Relaxed structures: Al0.9375Ga0.0625Sb/Al0.125Ga0.875Sb on InAs(110)

Each layer is strained to the substrate's lattice, and an alloy is one quasirandom cell.

A superlattice of the two layers (Al34Ga30Sb64), relaxed in r2SCAN:
128
Lattice="8.6069 0 0 0 12.172 0 0 0 34.9182" pbc="T T T"
Al 4.306 0.002 1.1
Al 8.604 0.003 1.101
Sb 6.455 4.549 1.097
Sb 2.152 4.555 1.109
Al 4.306 6.094 1.103
Al 8.605 6.095 1.102
Sb 2.152 10.636 1.096
Sb 6.455 10.631 1.101
Sb 4.305 1.505 3.299
Sb 8.606 1.505 3.299
Al 2.152 3.049 3.302
Al 6.455 3.048 3.295
Sb 0 7.595 3.298
Sb 4.304 7.595 3.299
Al 2.152 9.136 3.294
Al 6.455 9.135 3.301
Al 4.305 0.004 5.496
Al 8.606 0.004 5.496
Sb 2.152 4.557 5.496
Sb 6.455 4.552 5.49
Al 4.307 6.096 5.494
Al 8.604 6.096 5.494
Sb 2.152 10.639 5.49
Sb 6.455 10.633 5.502
Sb 0.001 1.511 7.686
Sb 4.303 1.511 7.687
Al 2.152 3.052 7.688
Al 6.455 3.051 7.686
Sb 4.31 7.603 7.687
Sb 8.601 7.603 7.687
Al 2.152 9.14 7.686
Ga 6.455 9.136 7.687
Al 4.305 0.005 9.878
Al 8.606 0.005 9.877
Sb 2.152 4.557 9.879
Sb 6.455 4.553 9.88
Al 4.307 6.097 9.88
Al 8.604 6.097 9.88
Sb 2.152 10.639 9.881
Sb 6.455 10.633 9.873
Sb 4.305 1.506 12.077
Sb 8.605 1.506 12.073
Al 2.152 3.05 12.074
Al 6.455 3.049 12.074
Sb 0 7.596 12.077
Sb 4.304 7.596 12.076
Al 2.152 9.136 12.075
Al 6.455 9.135 12.075
Al 4.305 0.003 14.276
Al 8.605 0.003 14.27
Sb 2.153 4.555 14.269
Sb 6.455 4.551 14.268
Al 4.307 6.095 14.272
Al 8.604 6.095 14.274
Sb 2.152 10.636 14.271
Sb 6.455 10.63 14.279
Sb 0 1.514 16.458
Sb 4.303 1.507 16.47
Al 2.154 3.052 16.462
Al 6.454 3.052 16.464
Sb 4.31 7.596 16.467
Sb 8.601 7.6 16.471
Al 2.154 9.135 16.468
Ga 6.453 9.13 16.468
Al 8.605 0.008 18.646
Sb 2.152 4.571 18.645
Ga 4.306 6.095 18.65
Sb 6.449 10.64 18.641
Ga 4.306 0.002 18.651
Sb 6.455 4.567 18.651
Ga 8.605 6.095 18.651
Sb 2.158 10.647 18.653
Sb -0.001 1.531 20.822
Sb 4.304 1.523 20.815
Ga 2.154 3.057 20.813
Ga 6.453 3.055 20.82
Sb 4.305 7.607 20.817
Sb 8.605 7.612 20.815
Ga 2.155 9.133 20.821
Ga 6.452 9.133 20.813
Ga 4.306 0.003 22.982
Ga 8.605 0.004 22.98
Sb 2.154 4.573 22.975
Sb 6.453 4.567 22.987
Ga 4.305 6.095 22.981
Ga 8.605 6.096 22.982
Sb 2.152 10.649 22.987
Sb 6.455 10.646 22.98
Sb 8.598 1.519 25.146
Sb 4.31 1.51 25.157
Ga 6.45 3.05 25.152
Al 2.152 3.051 25.151
Sb 0 7.604 25.157
Sb 4.303 7.599 25.155
Ga 2.155 9.13 25.154
Ga 6.452 9.13 25.152
Ga 4.306 -0.001 27.332
Al 8.604 0.005 27.329
Sb 2.151 4.568 27.335
Sb 6.455 4.561 27.327
Ga 4.305 6.092 27.332
Ga 8.605 6.094 27.332
Sb 2.158 10.64 27.326
Sb 6.448 10.637 27.328
Sb 0 1.528 29.509
Sb 4.303 1.52 29.498
Ga 2.154 3.055 29.502
Ga 6.453 3.053 29.501
Sb 4.306 7.605 29.5
Sb 8.605 7.609 29.498
Ga 2.155 9.132 29.499
Ga 6.452 9.131 29.499
Ga 4.306 0.004 31.666
Ga 8.604 0.005 31.67
Sb 2.153 4.574 31.662
Sb 6.454 4.568 31.669
Ga 4.305 6.096 31.666
Ga 8.605 6.096 31.665
Sb 6.455 10.648 31.664
Sb 2.151 10.652 31.666
Sb 4.309 1.516 33.834
Sb 8.599 1.518 33.836
Ga 6.453 3.049 33.832
Al 2.151 3.052 33.836
Sb 0 7.61 33.833
Sb 4.304 7.609 33.834
Ga 2.153 9.136 33.83
Ga 6.454 9.136 33.833
